Relaxed structures: Fm-3m Pd(111) on P-3m1 Ba5Ta4O15(0001)

13 cells of Pd(111) on 3 of Ba5Ta4O15(0001), with [3-41] along [1-100]; the film is strained by +0.7% and +0.7% in the plane and −0.5% along its normal. The learned potential PET-MAD placed the film on the substrate, for up to three pairs of terminations. DFT then relaxed up to 6 Å on each side of the interface, with the rest of the substrate held and the rest of the film rigid, and the same atoms of each slab alone.

The interface (Ba30O90Pd78Ta24), relaxed in r2SCAN+rVV10:
222
Lattice="0 10.0095 0 -8.6685 -5.0047 0 0 0 50.4" pbc="T T F"
Ba -8.667 -1.664 7.628
Ba -2.888 -1.664 7.628
Ba -5.778 3.341 7.628
O -7.263 -4.183 7.941
O -5.778 -1.631 7.947
O -7.197 0.809 7.944
O -4.373 0.821 7.941
O -1.418 0.809 7.944
O -8.667 3.374 7.947
O -2.888 3.374 7.947
O -4.308 5.813 7.944
O -1.484 5.826 7.941
Ta -5.781 0.002 8.79
Ta -0.002 0.002 8.79
Ta -2.891 5.006 8.79
Ba -5.78 -3.336 9.957
Ba -2.891 1.669 9.957
Ba -0.002 6.674 9.957
O -7.253 -0.853 10.26
O -4.303 -0.851 10.258
O -5.78 1.703 10.261
O -0.001 1.703 10.261
O -7.193 4.154 10.258
O -4.363 4.152 10.26
O -1.414 4.154 10.258
O -2.891 6.708 10.261
O -1.474 9.156 10.26
Ta -2.889 -1.667 11.304
Ta -5.779 3.337 11.304
Ta 0 3.337 11.304
O -7.224 -2.502 12.528
O -4.334 -2.502 12.528
Ba -5.779 0 12.528
O -2.889 0 12.528
Ba 0 0 12.528
O -7.224 2.502 12.528
O -4.334 2.502 12.528
O -1.445 2.502 12.528
O -5.779 5.005 12.528
Ba -2.889 5.005 12.528
O 0 5.005 12.528
O -1.445 7.507 12.528
Ta -5.779 -3.337 13.752
Ta -2.889 1.668 13.752
Ta 0 6.673 13.752
O -7.21 -4.162 14.781
O -5.779 -1.685 14.781
O -7.238 0.842 14.781
O -4.32 0.842 14.781
O -1.459 0.842 14.781
O -2.889 3.32 14.781
O -4.348 5.847 14.781
O -1.431 5.847 14.781
O 0 8.325 14.781
Ba -2.889 -1.668 15.026
Ba -5.779 3.337 15.026
Ba 0 3.337 15.026
Ta -5.779 0 16.23
Ta 0 0 16.23
Ta -2.889 5.005 16.23
O -7.203 -0.822 17.086
O -4.355 -0.822 17.086
O -1.424 -0.822 17.086
O -5.779 1.644 17.086
O 0 1.644 17.086
O -7.245 4.183 17.086
O -4.313 4.183 17.086
O -1.466 4.183 17.086
O -2.889 6.649 17.086
Ba -5.779 -3.337 17.615
Ba -2.889 1.668 17.615
Ba 0 6.673 17.615
Ba -2.889 -1.668 19.224
Ba -5.779 3.337 19.224
Ba 0 3.337 19.224
O -7.245 -4.183 19.753
O -5.779 -1.644 19.753
O -7.203 0.822 19.753
O -4.355 0.822 19.753
O -1.424 0.822 19.753
O -2.889 3.361 19.753
O -4.313 5.827 19.753
O -1.466 5.827 19.753
O 0 8.365 19.753
Ta -5.779 0 20.61
Ta 0 0 20.61
Ta -2.889 5.005 20.61
Ba -5.779 -3.337 21.814
Ba -2.889 1.668 21.814
Ba 0 6.673 21.814
O -7.238 -0.842 22.058
O -4.32 -0.842 22.058
O -1.459 -0.842 22.058
O -5.779 1.684 22.058
O 0 1.685 22.058
O -7.21 4.162 22.058
O -4.348 4.163 22.058
O -1.431 4.162 22.058
O -2.889 6.689 22.058
Ta -2.889 -1.668 23.087
Ta -5.779 3.337 23.087
Ta 0 3.337 23.087
O -7.224 -2.502 24.311
O -4.334 -2.502 24.311
Ba -5.779 0 24.311
O -2.889 0 24.311
Ba 0 0 24.311
O -7.224 2.502 24.311
O -4.334 2.502 24.311
O -1.445 2.502 24.311
O -5.779 5.005 24.311
Ba -2.889 5.005 24.311
O 0 5.005 24.311
O -1.445 7.507 24.311
Ta -5.78 -3.334 25.523
Ta -2.887 1.668 25.523
Ta -0.001 6.671 25.523
O -7.212 -4.145 26.573
O -5.813 -1.698 26.59
O -7.252 0.83 26.573
O -4.301 0.846 26.558
O -1.453 0.881 26.592
O -2.874 3.315 26.569
O -1.401 5.823 26.588
O -4.36 5.863 26.557
O -0.005 8.307 26.557
Ba -5.778 3.336 26.837
Ba -8.668 -1.669 26.916
Ba -2.888 -1.667 26.869
Ta -2.872 4.973 28.048
Ta -8.647 -4.976 28.052
Ta -5.814 0.003 28.051
O -5.748 1.65 28.845
O -7.254 4.149 28.845
O -4.333 4.209 28.843
O -4.378 -0.807 28.867
O -2.884 6.622 28.864
O -1.398 9.197 28.864
O -8.582 -3.39 29.014
O -7.219 -0.742 29.009
O -1.528 4.119 28.999
Ba -2.946 1.625 29.1
Ba -5.706 6.649 29.097
Ba -0.012 6.744 29.1
Pd -8.252 -3.243 31.46
Pd -7.517 -0.563 31.462
Pd -1.539 3.739 31.472
Pd -4.873 0.207 31.638
Pd -3.54 5.632 31.644
Pd -2.879 8.312 31.618
Pd -0.233 9.096 31.646
Pd -6.846 2.148 31.694
Pd -4.227 2.955 31.703
Pd -6.24 4.817 31.686
Pd -5.53 -2.463 31.806
Pd -2.224 0.976 31.803
Pd -0.894 6.405 31.806
Pd -7.165 -2.109 33.848
Pd -4.436 -1.315 33.94
Pd -1.787 -0.586 33.937
Pd -6.481 0.561 33.864
Pd -3.827 1.366 33.934
Pd -1.117 2.174 33.858
Pd -8.434 2.554 33.935
Pd -3.086 4.059 33.877
Pd -0.433 4.807 33.855
Pd -7.808 5.254 33.869
Pd -5.109 5.951 33.933
Pd -2.48 6.765 33.939
Pd -5.791 3.292 33.953
Pd -6.705 -3.649 36.109
Pd -6.054 -0.968 36.104
Pd -3.372 -0.188 36.136
Pd -0.701 0.595 36.105
Pd -8.043 0.961 36.109
Pd -5.392 1.718 36.126
Pd -2.701 2.501 36.113
Pd -0.037 3.275 36.094
Pd -7.372 3.685 36.13
Pd -4.685 4.421 36.131
Pd -2.026 5.191 36.108
Pd -4.04 7.121 36.135
Pd -1.367 7.894 36.135
Pd -8.295 -3.281 38.337
Pd -5.628 -2.511 38.337
Pd -7.628 -0.586 38.337
Pd -4.961 0.184 38.337
Pd -2.294 0.954 38.337
Pd -6.962 2.109 38.337
Pd -4.294 2.879 38.337
Pd -1.627 3.649 38.337
Pd -6.295 4.804 38.337
Pd -3.628 5.574 38.337
Pd -0.96 6.344 38.337
Pd -2.961 8.269 38.337
Pd -0.293 9.039 38.337
Pd -7.182 -2.127 40.547
Pd -4.515 -1.357 40.547
Pd -1.848 -0.587 40.547
Pd -6.515 0.567 40.547
Pd -3.848 1.337 40.547
Pd -1.181 2.107 40.547
Pd -8.516 2.492 40.547
Pd -5.849 3.262 40.547
Pd -3.181 4.032 40.547
Pd -0.514 4.802 40.547
Pd -7.849 5.187 40.547
Pd -5.182 5.957 40.547
Pd -2.515 6.727 40.547
Pd -6.741 -3.668 42.785
Pd -6.074 -0.973 42.785
Pd -3.407 -0.203 42.785
Pd -0.74 0.567 42.785
Pd -8.075 0.952 42.785
Pd -5.407 1.722 42.785
Pd -2.74 2.492 42.785
Pd -0.073 3.262 42.785
Pd -7.408 3.647 42.785
Pd -4.74 4.417 42.785
Pd -2.073 5.187 42.785
Pd -4.074 7.112 42.785
Pd -1.407 7.882 42.785

The strained slab of Fm-3m Pd(111) alone (Pd78), relaxed in r2SCAN+rVV10:
78
Lattice="0 10.0095 0 -8.6685 -5.0047 0 0 0 25.6" pbc="T T F"
Pd -8.236 -3.253 7.247
Pd -5.565 -2.487 7.249
Pd -7.566 -0.559 7.247
Pd -4.9 0.21 7.25
Pd -2.237 0.981 7.248
Pd -6.899 2.136 7.249
Pd -1.565 3.677 7.247
Pd -6.234 4.831 7.249
Pd -3.565 5.601 7.249
Pd -0.896 6.375 7.248
Pd -0.233 9.067 7.25
Pd -4.234 2.907 7.25
Pd -2.9 8.296 7.252
Pd -7.123 -2.101 9.486
Pd -4.457 -1.33 9.489
Pd -1.79 -0.559 9.489
Pd -6.459 0.594 9.487
Pd -3.793 1.365 9.489
Pd -1.125 2.135 9.486
Pd -8.457 2.522 9.489
Pd -5.791 3.291 9.49
Pd -3.121 4.059 9.487
Pd -0.455 4.831 9.486
Pd -7.791 5.219 9.487
Pd -5.121 5.984 9.489
Pd -2.455 6.755 9.489
Pd -6.679 -3.639 11.695
Pd -6.014 -0.945 11.695
Pd -3.346 -0.174 11.696
Pd -0.678 0.597 11.695
Pd -8.014 0.981 11.695
Pd -5.349 1.75 11.695
Pd -2.679 2.52 11.696
Pd -0.012 3.29 11.693
Pd -7.347 3.678 11.695
Pd -4.678 4.444 11.695
Pd -2.011 5.214 11.695
Pd -4.012 7.14 11.696
Pd -1.345 7.91 11.696
Pd -8.235 -3.254 13.905
Pd -5.567 -2.484 13.905
Pd -7.568 -0.559 13.905
Pd -4.901 0.211 13.905
Pd -2.233 0.981 13.905
Pd -6.901 2.136 13.905
Pd -4.234 2.906 13.905
Pd -1.567 3.676 13.905
Pd -6.234 4.831 13.905
Pd -3.567 5.601 13.905
Pd -0.9 6.371 13.905
Pd -2.9 8.296 13.905
Pd -0.233 9.066 13.905
Pd -7.122 -2.1 16.115
Pd -4.454 -1.331 16.115
Pd -1.787 -0.56 16.115
Pd -6.455 0.594 16.115
Pd -3.788 1.364 16.115
Pd -1.121 2.134 16.115
Pd -8.455 2.519 16.115
Pd -5.788 3.289 16.115
Pd -3.121 4.059 16.115
Pd -0.454 4.829 16.115
Pd -7.789 5.214 16.115
Pd -5.121 5.984 16.115
Pd -2.454 6.754 16.115
Pd -6.68 -3.641 18.353
Pd -6.014 -0.946 18.353
Pd -3.346 -0.176 18.353
Pd -0.679 0.594 18.353
Pd -8.014 0.979 18.353
Pd -5.347 1.749 18.353
Pd -2.68 2.519 18.353
Pd -0.012 3.289 18.353
Pd -7.347 3.674 18.353
Pd -4.68 4.444 18.353
Pd -2.013 5.214 18.353
Pd -4.013 7.139 18.353
Pd -1.346 7.909 18.353
